Relaxed point defects in Cu3POSe3 (Cm)

Each is one defect in a periodic cell, named by the atoms that it adds and removes. Nearby atoms may have rearranged, and its site needn't be the most stable one. Unless it was free, the lattice is the bulk crystal's, which may come from another functional.

Cu in place of one O atom (Cu19O5P6Se18, charge -3), loosely relaxed in r2SCAN:
48
Lattice="4.1967 7.4517 4.9457 8.1219 3.7258 -4.9139 -8.3029 3.7258 -4.9564" pbc="T T T"
Cu -1.202 5.77 -7.155
Cu 2.672 5.696 -7.054
Se 4.805 5.422 -5.95
Se -3.274 5.638 -6.026
Se 0.729 9.26 -5.903
Se 0.673 5.711 -5.754
Cu 3.788 7.501 -5.507
P -3.679 3.858 -4.565
P 4.711 3.801 -4.415
P 0.465 7.559 -4.433
P 4.24 10.742 -4.063
O 3.509 3.816 -3.481
Se 2.571 7.452 -3.485
O 7.398 7.543 -3.523
O -0.686 7.603 -3.459
Se -1.608 3.568 -3.375
Se 6.697 4.03 -3.36
O 3.164 11.516 -3.258
Se 6.492 11.064 -3.17
Cu -5.051 4.199 -2.912
Cu 3.035 9.484 -2.385
Cu -1.158 1.65 -2.071
Cu 2.93 2.247 -2.124
Cu 6.923 6.013 -1.964
Cu 7.122 9.068 -1.958
Cu -1.216 9.161 -1.986
Cu -1.503 5.458 -1.945
Cu 2.74 5.624 -1.947
Se -3.78 5.765 -1.708
Se 0.989 9.481 -1.063
Se 4.961 9.181 -0.955
Se 0.844 2.059 -0.923
Se 0.593 5.662 -0.932
Se -3.334 8.976 -0.876
Se 4.833 5.673 -0.817
Se 9.156 9.383 -0.73
Cu 8.053 7.437 -0.058
Cu -0.213 7.746 -0.067
Cu 3.913 3.659 -0.045
Cu -3.786 11.116 -0.017
Cu 4.219 11.124 -0.008
P 0.517 3.869 0.497
Cu -1.568 10.011 0.473
P 4.678 7.457 0.595
O 3.461 7.412 1.522
Se 2.382 3.767 1.695
Se 6.636 7.527 1.776
Cu 3.032 5.81 2.836

Cu in place of one O atom (Cu19O5P6Se18, charge -2, atomic moments summing to 0.7 μB), loosely relaxed in r2SCAN:
48
Lattice="4.1967 7.4517 4.9457 8.1219 3.7258 -4.9139 -8.3029 3.7258 -4.9564" pbc="T T T"
Cu -1.277 5.677 -7.039
Cu 2.743 5.693 -6.928
Se 0.76 9.277 -5.958
Se -3.361 5.579 -5.937
Se 4.871 5.472 -5.842
Se 0.682 5.735 -5.739
Cu 3.845 7.554 -5.453
Cu -7.929 3.678 -4.892
P -3.722 3.762 -4.537
P 0.474 7.612 -4.458
P 4.705 3.773 -4.383
P 4.289 10.812 -4.106
O 3.495 3.759 -3.464
Se 2.561 7.493 -3.467
O 7.401 7.563 -3.532
O -0.696 7.682 -3.518
Se -1.682 3.527 -3.373
Se 6.695 3.937 -3.302
Se 6.565 11.144 -3.177
O 3.197 11.468 -3.225
Cu -5.144 4.239 -2.925
Cu 3.083 9.498 -2.34
Cu 2.881 2.217 -2.113
Cu 2.728 5.631 -1.971
Cu 6.953 5.978 -2.022
Cu -1.228 9.116 -2.004
Cu 7.133 9.107 -1.994
Cu -1.575 5.39 -1.91
Se -3.836 5.773 -1.737
Se 0.976 9.469 -1.09
Se 0.56 5.61 -1.017
Se 0.804 2.048 -0.918
Se 4.847 5.715 -0.891
Se -3.339 9.004 -0.854
Se 4.995 9.228 -0.905
Se 9.162 9.407 -0.759
Cu 3.904 3.737 -0.097
Cu 8.052 7.452 -0.117
Cu -0.139 7.679 -0.095
Cu 4.133 11.168 -0.009
P 0.513 3.876 0.479
Cu -1.504 9.921 0.499
P 4.715 7.466 0.558
O 3.491 7.434 1.471
Se 2.383 3.817 1.665
Se 6.653 7.501 1.735
Cu 3.033 5.857 2.831
Cu 3.024 9.036 2.83
